Relaxed crystal structures

Ti4GaC2Bi2 (P63/mmc), relaxed in r2SCAN:
{"group": "P6_3/mmc", "cell": {"a": 3.182, "c": 35.421}, "sites": [["Bi", "4f", "1/3", "2/3", 0.0573], ["Ti", "4f", "2/3", "1/3", 0.1267], ["C", "4e", 0, 0, 0.1576], ["Ti", "4f", "1/3", "2/3", 0.1894], ["Ga", "2d", "2/3", "1/3", 0.25]]}

Ti4GaPb2C2 (P63/mmc), relaxed in r2SCAN:
{"group": "P6_3/mmc", "cell": {"a": 3.143, "c": 35.99}, "sites": [["Pb", "4f", "1/3", "2/3", 0.0543], ["Ti", "4f", "2/3", "1/3", 0.1274], ["C", "4e", 0, 0, 0.1581], ["Ti", "4f", "1/3", "2/3", 0.1896], ["Ga", "2d", "2/3", "1/3", 0.25]]}

Ti4In2GaC2 (P63/mmc), relaxed in r2SCAN:
{"group": "P6_3/mmc", "cell": {"a": 3.138, "c": 32.13}, "sites": [["In", "4f", "1/3", "2/3", 0.0398], ["Ti", "4f", "2/3", "1/3", 0.1133], ["C", "4e", 0, 0, 0.1476], ["Ti", "4f", "1/3", "2/3", 0.1828], ["Ga", "2d", "2/3", "1/3", 0.25]]}

KTi12Ga3C6O6 (P-62m), relaxed in r2SCAN:
{"group": "P-62m", "cell": {"a": 5.243, "c": 15.649}, "sites": [["Ga", "3f", 0.3329, 0, 0], ["Ti", "6i", 0.6668, 0, 0.1392], ["C", "2e", 0, 0, 0.2106], ["C", "4h", "1/3", "2/3", 0.2117], ["Ti", "6i", 0.3359, 0, 0.2953], ["O", "6i", 0.6703, 0, 0.3586], ["K", "1b", 0, 0, 0.5]]}

KTi18Ga6C9O6 (P-31m), relaxed in r2SCAN:
{"group": "P-31m", "cell": {"a": 5.263, "c": 22.332}, "sites": [["C", "1a", 0, 0, 0], ["C", "2c", "1/3", "2/3", 0], ["Ti", "6k", 0.6666, 0, 0.0517], ["Ga", "6k", 0.3333, 0, 0.1498], ["Ti", "6k", 0.6668, 0, 0.2478], ["C", "2e", 0, 0, 0.2975], ["C", "4h", "1/3", "2/3", 0.2983], ["Ti", "6k", 0.3359, 0, 0.3568], ["O", "6k", 0.6705, 0, 0.401], ["K", "1b", 0, 0, 0.5]]}

CsTi18Ga6C9O6 (P-31m), relaxed in r2SCAN:
{"group": "P-31m", "cell": {"a": 5.264, "c": 23.063}, "sites": [["C", "1a", 0, 0, 0], ["C", "2c", "1/3", "2/3", 0], ["Ti", "6k", 0.6666, 0, 0.05], ["Ga", "6k", 0.3333, 0, 0.145], ["Ti", "6k", 0.6667, 0, 0.2399], ["C", "2e", 0, 0, 0.2881], ["C", "4h", "1/3", "2/3", 0.2887], ["Ti", "6k", 0.3352, 0, 0.3454], ["O", "6k", 0.6686, 0, 0.3882], ["Cs", "1b", 0, 0, 0.5]]}

CsTi30Ga9C18O6 (P-62m), relaxed in r2SCAN:
{"group": "P-62m", "cell": {"a": 5.295, "c": 34.605}, "sites": [["Ga", "3f", 0.3333, 0, 0], ["Ti", "2e", 0, 0, 0.0636], ["Ti", "4h", "1/3", "2/3", 0.0636], ["C", "6i", 0.6667, 0, 0.0947], ["Ti", "6i", 0.3333, 0, 0.1322], ["C", "2e", 0, 0, 0.1696], ["C", "4h", "1/3", "2/3", 0.1696], ["Ti", "6i", 0.6666, 0, 0.2008], ["Ga", "6i", 0.3333, 0, 0.2643], ["Ti", "6i", 0.6668, 0, 0.3271], ["C", "2e", 0, 0, 0.3591], ["C", "4h", "1/3", "2/3", 0.3596], ["Ti", "6i", 0.3357, 0, 0.3973], ["O", "6i", 0.6688, 0, 0.4256], ["Cs", "1b", 0, 0, 0.5]]}

CsTi24Ta6Ga9C18O6 (P-62m), relaxed in r2SCAN:
{"group": "P-62m", "cell": {"a": 5.31, "c": 34.691}, "sites": [["Ga", "3f", 0.3333, 0, 0], ["Ta", "2e", 0, 0, 0.063], ["Ta", "4h", "1/3", "2/3", 0.063], ["C", "6i", 0.6666, 0, 0.0979], ["Ti", "6i", 0.3334, 0, 0.1336], ["C", "2e", 0, 0, 0.1719], ["C", "4h", "1/3", "2/3", 0.1719], ["Ti", "6i", 0.6666, 0, 0.2027], ["Ga", "6i", 0.3328, 0, 0.2655], ["Ti", "6i", 0.6668, 0, 0.3278], ["C", "2e", 0, 0, 0.3593], ["C", "4h", "1/3", "2/3", 0.3602], ["Ti", "6i", 0.3373, 0, 0.3978], ["O", "6i", 0.6696, 0, 0.4259], ["Cs", "1b", 0, 0, 0.5]]}

CsTi24Ta6Ga9C18O6 (P-62m), relaxed in r2SCAN:
{"group": "P-62m", "cell": {"a": 5.324, "c": 35.078}, "sites": [["Ga", "3f", 0.6661, 0, 0], ["Ti", "6i", 0.3333, 0, 0.062], ["C", "2e", 0, 0, 0.0925], ["C", "4h", "1/3", "2/3", 0.0926], ["Ta", "6i", 0.6667, 0, 0.1315], ["C", "6i", 0.3334, 0, 0.1693], ["Ti", "2e", 0, 0, 0.2], ["Ti", "4h", "1/3", "2/3", 0.2001], ["O", "6i", 0.6669, 0, 0.2391], ["Ti", "6i", 0.3328, 0, 0.2779], ["C", "2e", 0, 0, 0.3102], ["C", "4h", "1/3", "2/3", 0.3103], ["Ti", "6i", 0.6697, 0, 0.3428], ["Ga", "6i", 0.3646, 0, 0.405], ["Cs", "1b", 0, 0, 0.5]]}

CsTi24Ta6Ga9C18O6 (P-62m), relaxed in r2SCAN:
{"group": "P-62m", "cell": {"a": 5.325, "c": 34.755}, "sites": [["Ga", "1a", 0, 0, 0], ["Ga", "2c", "1/3", "2/3", 0], ["Ti", "6i", 0.6667, 0, 0.0634], ["C", "6i", 0.3333, 0, 0.0962], ["Ti", "2e", 0, 0, 0.1291], ["Ti", "4h", "1/3", "2/3", 0.1291], ["Ga", "6i", 0.6667, 0, 0.1917], ["Ti", "2e", 0, 0, 0.254], ["Ti", "4h", "1/3", "2/3", 0.254], ["C", "6i", 0.3333, 0, 0.2857], ["Ta", "6i", 0.6667, 0, 0.3241], ["C", "2e", 0, 0, 0.362], ["C", "4h", "1/3", "2/3", 0.3621], ["Ti", "6i", 0.3345, 0, 0.3978], ["O", "6i", 0.6682, 0, 0.4259], ["Cs", "1b", 0, 0, 0.5]]}
